Relaxed structures: Imma Zn2SnO4(100) [spinel (110)] on Pnma LaAsTe(101)

2 cells of Zn2SnO4(100) on 2 of LaAsTe(101), with [001] along [010]; the film is strained by +4.5% and −3.4% in the plane and +0.1% along its normal. The learned potential PET-MAD placed the film on the substrate, for up to three pairs of terminations. DFT then relaxed up to 6 Å on each side of the interface, with the rest of the substrate held and the rest of the film rigid, and the same atoms of each slab alone.

The strained slab of Imma Zn2SnO4(100) [spinel (110)] alone (128 O, 32 Sn and 64 Zn atoms), relaxed in r2SCAN+rVV10:
224
Lattice="8.3667 0 0 0 13.0274 0 0 0 38.4" pbc="T T F"
O 5.614 1.175 6.837
O 5.623 7.684 6.824
O 2.067 6.442 6.902
O 2.049 12.978 6.907
Sn 3.753 0.702 7.357
Sn 3.768 7.195 7.352
Zn 6.39 6.178 7.694
Zn 6.366 12.691 7.714
O 4.571 5.584 8.258
O 4.537 12.11 8.268
O 3.744 2.306 8.51
Zn 1.663 5.56 8.492
O 3.751 8.798 8.507
Zn 1.671 12.07 8.489
Zn 5.702 2.447 8.625
Zn 5.705 8.951 8.625
O 7.753 2.422 8.738
O 7.92 5.663 8.658
O 7.756 8.933 8.738
O 7.913 12.177 8.655
O 1.594 4.192 9.899
O 1.595 10.701 9.893
O 1.62 0.633 10.001
Sn 7.982 0.829 10.048
Zn 2.588 2.422 10.029
Sn 7.923 4.013 10.028
O 1.62 7.147 10
Zn 2.591 8.932 10.022
Sn 7.922 10.528 10.023
O 5.96 0.846 10.102
O 5.909 3.889 10.12
Sn 7.982 7.344 10.054
O 5.96 7.362 10.107
O 5.908 10.405 10.113
Zn 4.948 5.617 10.155
Zn 4.943 12.13 10.158
O 8.012 2.424 11.44
O 7.959 5.651 11.397
O 8.011 8.942 11.44
O 7.959 12.164 11.395
Zn 1.649 5.678 11.548
Zn 1.647 12.192 11.549
Zn 5.873 2.385 11.56
Zn 5.872 8.902 11.56
O 3.744 2.414 11.692
O 3.74 5.664 11.691
O 3.744 8.928 11.691
O 3.738 12.178 11.693
O 1.752 0.663 13.048
Sn 3.77 0.784 13.047
O 5.788 0.902 13.046
Zn 0.772 2.418 13.047
O 5.788 3.919 13.047
Sn 3.77 4.041 13.047
O 1.752 4.159 13.045
Zn 6.766 5.66 13.048
O 1.752 7.176 13.048
Sn 3.77 7.297 13.047
O 5.788 7.415 13.046
Zn 0.772 8.932 13.047
O 5.788 10.433 13.047
Sn 3.77 10.554 13.047
O 1.752 10.672 13.045
Zn 6.766 12.174 13.048
O 3.762 2.414 14.416
O 3.777 5.667 14.415
O 3.762 8.928 14.416
O 3.777 12.181 14.415
Zn 5.862 2.411 14.545
Zn 1.678 5.667 14.544
Zn 5.862 8.925 14.545
Zn 1.678 12.181 14.544
O 7.962 2.411 14.675
O 7.946 5.671 14.676
O 7.962 8.925 14.675
O 7.946 12.185 14.676
O 1.605 0.662 16.044
Sn 7.953 0.784 16.044
O 5.936 0.902 16.042
Zn 2.583 2.404 16.045
O 5.936 3.919 16.044
Sn 7.953 4.041 16.044
O 1.605 4.158 16.042
Zn 4.956 5.675 16.044
O 1.605 7.176 16.044
Sn 7.953 7.298 16.044
O 5.936 7.415 16.042
Zn 2.583 8.917 16.045
O 5.936 10.433 16.044
Sn 7.953 10.554 16.044
O 1.605 10.672 16.042
Zn 4.956 12.189 16.044
O 7.96 2.41 17.412
O 7.945 5.671 17.413
O 7.96 8.924 17.412
O 7.945 12.184 17.413
Zn 5.861 2.41 17.541
Zn 1.678 5.668 17.541
Zn 5.861 8.924 17.541
Zn 1.678 12.182 17.541
O 3.762 2.415 17.672
O 3.778 5.668 17.672
O 3.762 8.928 17.672
O 3.778 12.181 17.672
O 1.752 0.663 19.041
Sn 3.77 0.784 19.041
O 5.788 0.902 19.039
Zn 0.772 2.418 19.041
O 5.788 3.919 19.041
Sn 3.77 4.041 19.041
O 1.752 4.159 19.038
Zn 6.766 5.66 19.041
O 1.752 7.176 19.041
Sn 3.77 7.297 19.041
O 5.788 7.415 19.039
Zn 0.772 8.932 19.041
O 5.788 10.433 19.041
Sn 3.77 10.554 19.041
O 1.752 10.672 19.038
Zn 6.766 12.174 19.041
O 3.762 2.414 20.41
O 3.777 5.667 20.409
O 3.762 8.928 20.41
O 3.777 12.181 20.409
Zn 5.862 2.411 20.538
Zn 1.678 5.667 20.538
Zn 5.862 8.925 20.538
Zn 1.678 12.181 20.538
O 7.962 2.411 20.668
O 7.946 5.671 20.669
O 7.962 8.925 20.668
O 7.946 12.185 20.669
O 1.605 0.662 22.038
Sn 7.953 0.784 22.037
O 5.936 0.902 22.035
Zn 2.583 2.404 22.038
O 5.936 3.919 22.038
Sn 7.953 4.041 22.038
O 1.605 4.158 22.036
Zn 4.956 5.675 22.037
O 1.605 7.176 22.038
Sn 7.953 7.298 22.037
O 5.936 7.415 22.035
Zn 2.583 8.917 22.038
O 5.936 10.433 22.038
Sn 7.953 10.554 22.038
O 1.605 10.672 22.036
Zn 4.956 12.189 22.037
O 7.96 2.41 23.405
O 7.945 5.671 23.407
O 7.96 8.924 23.405
O 7.945 12.184 23.407
Zn 5.861 2.41 23.535
Zn 1.678 5.668 23.535
Zn 5.861 8.924 23.535
Zn 1.678 12.182 23.535
O 3.762 2.415 23.666
O 3.778 5.668 23.665
O 3.762 8.928 23.666
O 3.778 12.181 23.665
O 1.752 0.663 25.035
Sn 3.77 0.784 25.034
O 5.788 0.902 25.033
Zn 0.772 2.418 25.034
O 5.788 3.919 25.034
Sn 3.77 4.041 25.034
O 1.752 4.159 25.032
Zn 6.766 5.66 25.035
O 1.752 7.176 25.035
Sn 3.77 7.297 25.034
O 5.788 7.415 25.033
Zn 0.772 8.932 25.034
O 5.788 10.433 25.034
Sn 3.77 10.554 25.034
O 1.752 10.672 25.032
Zn 6.766 12.174 25.035
O 3.8 2.407 26.369
O 3.778 5.671 26.407
O 3.8 8.921 26.369
O 3.778 12.185 26.407
Zn 5.882 2.412 26.527
Zn 1.638 5.664 26.475
Zn 5.882 8.926 26.527
Zn 1.638 12.178 26.475
O 7.939 2.39 26.698
O 7.908 5.693 26.655
O 7.939 8.904 26.698
O 7.908 12.207 26.655
O 1.622 0.691 27.946
Zn 2.589 2.414 27.944
O 1.622 7.205 27.946
Zn 2.589 8.928 27.944
O 1.586 4.116 27.954
Sn 7.92 4.078 28.022
O 1.586 10.63 27.954
Sn 7.92 10.591 28.022
Sn 7.973 0.762 28.096
O 5.919 3.906 28.055
Zn 4.905 5.645 28.127
Sn 7.973 7.276 28.096
O 5.919 10.42 28.055
Zn 4.905 12.159 28.127
O 5.954 0.868 28.181
O 5.954 7.382 28.181
Zn 1.888 5.719 29.287
Zn 1.888 12.232 29.287
O 7.974 2.44 29.442
O 8.245 5.649 29.375
O 7.974 8.954 29.442
O 8.245 12.162 29.375
Zn 5.617 2.3 29.516
Zn 5.617 8.814 29.516
O 3.578 2.338 29.553
O 3.578 8.852 29.553
O 3.72 5.523 29.685
O 3.72 12.037 29.685
Zn 0.753 3.13 30.668
Zn 0.753 9.643 30.668
Sn 3.784 3.865 30.812
Sn 3.784 10.379 30.812
O 5.596 3.317 31.18
O 5.596 9.831 31.18
O 1.973 4.036 31.59
O 1.973 10.55 31.59
